Relaxed surfaces of Pd2Se3 (Pmmn)

Miller indices refer to the conventional cell with roughly a = 5.9 Å, b = 6.0 Å, c = 7.0 Å. A slab's termination, or an adsorbate's site, needn't be the most stable one. Unless it was free, the lattice is the bulk crystal's, which may come from another functional.

A (001) slab (8 Pd and 12 Se atoms), relaxed in r2SCAN:
20
Lattice="5.9305 0 0 0 6.0594 0 0 0 25.046" pbc="T T F"
Se 1.483 0.327 7.145
Se 1.483 2.702 7.145
Se 4.448 4.545 7.69
Pd 2.966 3.031 9.057
Pd 5.929 3.031 9.057
Pd 2.966 6.058 9.057
Pd 5.929 6.058 9.057
Se 1.483 1.515 10.42
Se 4.448 3.356 10.973
Se 4.448 5.733 10.973
Se 1.483 0.326 14.073
Se 1.483 2.704 14.073
Se 4.448 4.545 14.626
Pd 0.001 0.001 15.989
Pd 2.964 0.001 15.989
Pd 0.001 3.029 15.989
Pd 2.964 3.029 15.989
Se 1.483 1.515 17.356
Se 4.448 3.357 17.901
Se 4.448 5.732 17.901
